Relaxed structures: Fm-3m K2O(110) on P2/c MgWO4(010)

3 cells of K2O(110) on 4 of MgWO4(010), with [1-10] along [100]; the film is strained by +4.2% and +3.2% in the plane and −2.8% along its normal. The learned potential PET-MAD placed the film on the substrate, for up to three pairs of terminations. DFT then relaxed up to 6 Å on each side of the interface, with the rest of the substrate held and the rest of the film rigid, and the same atoms of each slab alone.

The interface (54 K, 32 Mg, 155 O and 32 W atoms), relaxed in r2SCAN+rVV10:
273
Lattice="4.658 0 0 0.1501 19.63 0 0 0 56" pbc="T T F"
O 3.467 2.796 7.536
O 1.235 4.578 7.532
O 3.505 7.704 7.536
O 1.273 9.485 7.532
O 3.542 12.611 7.536
O 1.31 14.393 7.532
O 3.58 17.519 7.536
O 1.348 19.3 7.532
Mg 4.661 1.234 8.081
Mg 4.698 6.141 8.081
Mg 4.736 11.049 8.081
Mg 4.773 15.957 8.081
W 2.349 3.686 8.594
W 2.386 8.594 8.594
W 2.424 13.501 8.594
W 2.462 18.409 8.594
O 3.353 0.274 9.114
O 1.312 2.193 9.116
O 3.391 5.181 9.114
O 1.349 7.1 9.116
O 3.428 10.089 9.114
O 1.387 12.008 9.116
O 3.466 14.996 9.114
O 1.424 16.915 9.116
O 3.372 2.739 10.298
O 1.337 4.63 10.294
O 3.409 7.646 10.298
O 1.375 9.537 10.294
O 3.446 12.553 10.298
O 1.412 14.445 10.294
O 3.484 17.461 10.298
O 1.45 19.352 10.294
W 2.339 1.23 10.765
W 2.376 6.137 10.765
W 2.414 11.044 10.765
W 2.451 15.952 10.765
Mg 0.028 3.682 11.557
Mg 0.066 8.589 11.557
Mg 0.103 13.497 11.557
Mg 0.141 18.404 11.557
O 3.526 0.475 11.868
O 1.146 1.978 11.866
O 3.563 5.383 11.868
O 1.184 6.886 11.866
O 3.601 10.29 11.868
O 1.221 11.793 11.866
O 3.638 15.198 11.868
O 1.259 16.701 11.866
O 3.554 2.936 13.227
O 1.161 4.426 13.227
O 3.591 7.843 13.227
O 1.198 9.333 13.227
O 3.629 12.751 13.227
O 1.236 14.241 13.227
O 3.666 17.658 13.227
O 1.273 19.148 13.227
Mg 0.009 1.227 13.504
Mg 0.047 6.134 13.504
Mg 0.084 11.042 13.504
Mg 0.122 15.949 13.504
W 2.357 3.681 14.336
W 2.395 8.588 14.336
W 2.432 13.496 14.336
W 2.47 18.403 14.336
O 3.345 0.318 14.763
O 1.331 2.136 14.763
O 3.383 5.225 14.763
O 1.369 7.044 14.763
O 3.42 10.133 14.763
O 1.407 11.951 14.763
O 3.458 15.04 14.763
O 1.444 16.859 14.763
O 3.364 2.771 15.974
O 1.35 4.59 15.974
O 3.401 7.679 15.974
O 1.388 9.497 15.974
O 3.439 12.586 15.974
O 1.425 14.405 15.974
O 3.477 17.494 15.974
O 1.463 19.312 15.974
W 2.338 1.227 16.401
W 2.376 6.134 16.401
W 2.413 11.042 16.401
W 2.451 15.949 16.401
Mg 0.028 3.681 17.233
Mg 0.066 8.588 17.233
Mg 0.103 13.496 17.233
Mg 0.141 18.403 17.233
O 3.535 0.482 17.51
O 1.142 1.972 17.51
O 3.572 5.389 17.51
O 1.179 6.88 17.51
O 3.61 10.297 17.51
O 1.217 11.787 17.51
O 3.647 15.204 17.51
O 1.254 16.695 17.51
O 3.554 2.936 18.878
O 1.161 4.426 18.878
O 3.591 7.843 18.878
O 1.198 9.333 18.878
O 3.629 12.751 18.878
O 1.236 14.241 18.878
O 3.666 17.658 18.878
O 1.273 19.148 18.878
Mg 0.009 1.227 19.155
Mg 0.047 6.134 19.155
Mg 0.084 11.042 19.155
Mg 0.122 15.949 19.155
W 2.357 3.681 19.987
W 2.395 8.588 19.987
W 2.432 13.496 19.987
W 2.47 18.403 19.987
O 3.345 0.318 20.414
O 1.331 2.136 20.414
O 3.383 5.225 20.414
O 1.369 7.044 20.414
O 3.42 10.133 20.414
O 1.407 11.951 20.414
O 3.458 15.04 20.414
O 1.444 16.859 20.414
O 3.364 2.771 21.625
O 1.35 4.59 21.625
O 3.401 7.679 21.625
O 1.388 9.497 21.625
O 3.439 12.586 21.625
O 1.425 14.405 21.625
O 3.477 17.494 21.625
O 1.463 19.312 21.625
W 2.338 1.227 22.052
W 2.376 6.134 22.052
W 2.413 11.042 22.052
W 2.451 15.949 22.052
Mg 0.028 3.681 22.884
Mg 0.066 8.588 22.884
Mg 0.103 13.496 22.884
Mg 0.141 18.403 22.884
O 3.535 0.482 23.161
O 1.142 1.972 23.161
O 3.572 5.389 23.161
O 1.179 6.88 23.161
O 3.61 10.297 23.161
O 1.217 11.787 23.161
O 3.647 15.204 23.161
O 1.254 16.695 23.161
O 3.545 7.81 24.467
O 1.18 9.345 24.477
O 3.655 12.748 24.495
O 1.282 14.267 24.49
O 3.522 2.933 24.593
O 1.131 4.387 24.605
O 3.691 17.689 24.625
O 1.302 19.138 24.604
Mg 4.649 6.09 24.826
Mg 0.092 11.047 24.799
Mg 0.174 15.99 24.84
Mg 4.664 1.22 24.859
W 2.373 8.573 25.566
W 2.455 13.506 25.59
W 2.339 3.648 25.72
W 2.479 18.425 25.74
O 1.242 7.109 26.047
O 3.429 10.077 26.019
O 1.438 11.981 26.035
O 3.356 0.334 26.141
O 1.317 2.112 26.138
O 3.267 5.249 26.105
O 3.568 14.984 26.073
O 1.553 16.825 26.125
O 3.302 7.666 27.179
O 1.337 9.595 27.176
O 3.542 12.474 27.193
O 1.523 14.374 27.221
O 3.321 2.844 27.419
O 1.187 4.651 27.372
O 3.623 17.421 27.42
O 1.507 19.248 27.435
W 2.207 6.168 27.715
W 2.45 11.026 27.685
W 2.615 15.893 27.746
W 2.341 1.235 27.812
Mg 4.671 8.592 28.116
Mg 0.178 13.44 28.227
O 3.36 5.452 28.831
O 1.172 7.141 28.844
O 3.51 10.088 28.774
O 1.394 11.925 28.811
O 1.425 16.602 28.83
O 3.505 0.471 28.908
O 1.196 2.001 28.935
Mg 0.045 3.835 28.899
O 3.633 14.923 28.898
Mg 0.157 18.295 28.905
O 0.223 4.157 30.836
O 4.694 18.083 30.866
K 2.501 2.883 31.038
K 2.185 6.089 31.078
K 2.178 9.893 31.116
K 2.611 16.312 31.097
K 2.358 19.462 31.063
K 2.463 12.906 31.151
O 4.539 11.36 31.625
K 0.088 2.957 33.208
K 4.603 6.314 33.206
O 2.266 7.791 33.185
O 2.473 14.706 33.233
K 0.179 16.185 33.21
K 4.75 19.454 33.214
O 2.344 1.376 33.261
K 4.596 9.541 33.333
K 0.1 13.015 33.427
K 2.358 3.042 35.4
O 4.663 4.668 35.35
K 2.316 6.276 35.413
K 2.325 9.586 35.408
K 2.42 12.831 35.427
K 2.459 16.173 35.433
O 4.783 17.787 35.372
K 2.446 19.383 35.414
O 4.714 11.214 35.509
O 2.313 1.402 37.577
K 4.654 3.032 37.577
K 4.679 6.314 37.577
O 2.363 7.945 37.577
K 4.704 9.575 37.577
K 4.729 12.857 37.577
O 2.413 14.489 37.577
K 4.754 16.119 37.577
K 4.779 19.401 37.577
K 2.325 3.042 39.752
O 4.667 4.674 39.753
K 2.35 6.304 39.752
K 2.375 9.586 39.752
O 4.717 11.217 39.753
K 2.4 12.847 39.752
K 2.425 16.129 39.752
O 4.767 17.76 39.753
K 2.45 19.39 39.752
O 2.313 1.402 41.928
K 4.654 3.032 41.927
K 4.679 6.314 41.927
O 2.363 7.945 41.928
K 4.704 9.575 41.927
K 4.729 12.857 41.927
O 2.413 14.489 41.928
K 4.754 16.119 41.927
K 4.779 19.401 41.927
K 2.325 3.042 44.102
O 4.667 4.674 44.103
K 2.35 6.304 44.103
K 2.375 9.586 44.102
O 4.717 11.217 44.103
K 2.4 12.847 44.103
K 2.425 16.129 44.102
O 4.767 17.76 44.103
K 2.45 19.39 44.103
K 4.652 3.005 46.248
K 4.702 9.549 46.248
K 4.753 16.092 46.248
K 4.679 6.341 46.251
K 4.729 12.884 46.251
K 4.779 19.427 46.251
O 2.308 1.404 46.391
O 2.358 7.947 46.391
O 2.408 14.49 46.391
O 4.659 4.675 48.22
O 4.709 11.218 48.22
O 4.759 17.761 48.22
K 2.327 3.179 48.497
K 2.348 6.188 48.504
K 2.377 9.722 48.497
K 2.398 12.731 48.504
K 2.427 16.265 48.497
K 2.448 19.274 48.504

The strained slab of Fm-3m K2O(110) alone (54 K and 27 O atoms), relaxed in r2SCAN+rVV10:
81
Lattice="4.658 0 0 0.1501 19.63 0 0 0 30.72" pbc="T T F"
K 2.323 3.147 6.657
K 2.349 6.161 6.657
K 2.373 9.69 6.657
K 2.399 12.704 6.657
K 2.423 16.233 6.657
K 2.449 19.247 6.657
O 4.663 4.652 6.923
O 4.713 11.195 6.923
O 4.763 17.739 6.923
O 2.311 1.379 8.724
O 2.361 7.923 8.724
O 2.411 14.466 8.724
K 4.652 2.973 8.88
K 4.679 6.327 8.88
K 4.702 9.517 8.88
K 4.729 12.87 8.88
K 4.751 16.06 8.88
K 4.779 19.413 8.88
K 2.324 3.028 10.999
O 4.666 4.648 11.048
K 2.349 6.268 10.999
K 2.374 9.572 10.999
O 4.716 11.192 11.048
K 2.399 12.812 10.999
K 2.424 16.115 10.999
O 4.766 17.735 11.048
K 2.45 19.355 10.999
O 2.313 1.376 13.174
K 4.654 3.006 13.174
K 4.679 6.288 13.173
O 2.363 7.919 13.174
K 4.704 9.549 13.174
K 4.729 12.831 13.173
O 2.413 14.463 13.174
K 4.754 16.093 13.174
K 4.779 19.375 13.173
K 2.325 3.016 15.348
O 4.667 4.648 15.349
K 2.35 6.278 15.349
K 2.375 9.56 15.348
O 4.717 11.191 15.349
K 2.4 12.821 15.349
K 2.425 16.103 15.348
O 4.767 17.734 15.349
K 2.45 19.364 15.349
O 2.313 1.376 17.524
K 4.654 3.006 17.524
K 4.679 6.288 17.523
O 2.363 7.919 17.524
K 4.704 9.549 17.524
K 4.729 12.831 17.523
O 2.413 14.463 17.524
K 4.754 16.093 17.524
K 4.779 19.375 17.523
K 2.325 3.016 19.699
O 4.667 4.648 19.7
K 2.35 6.278 19.699
K 2.375 9.56 19.699
O 4.717 11.191 19.7
K 2.4 12.821 19.699
K 2.425 16.103 19.699
O 4.767 17.734 19.7
K 2.45 19.364 19.699
K 4.652 2.979 21.844
K 4.679 6.315 21.848
K 4.702 9.523 21.844
K 4.729 12.858 21.848
K 4.752 16.066 21.844
K 4.779 19.401 21.848
O 2.308 1.378 21.988
O 2.358 7.921 21.988
O 2.408 14.464 21.988
O 4.659 4.649 23.816
O 4.709 11.192 23.816
O 4.759 17.735 23.816
K 2.327 3.153 24.093
K 2.347 6.162 24.101
K 2.377 9.696 24.093
K 2.398 12.705 24.101
K 2.427 16.239 24.093
K 2.448 19.248 24.101
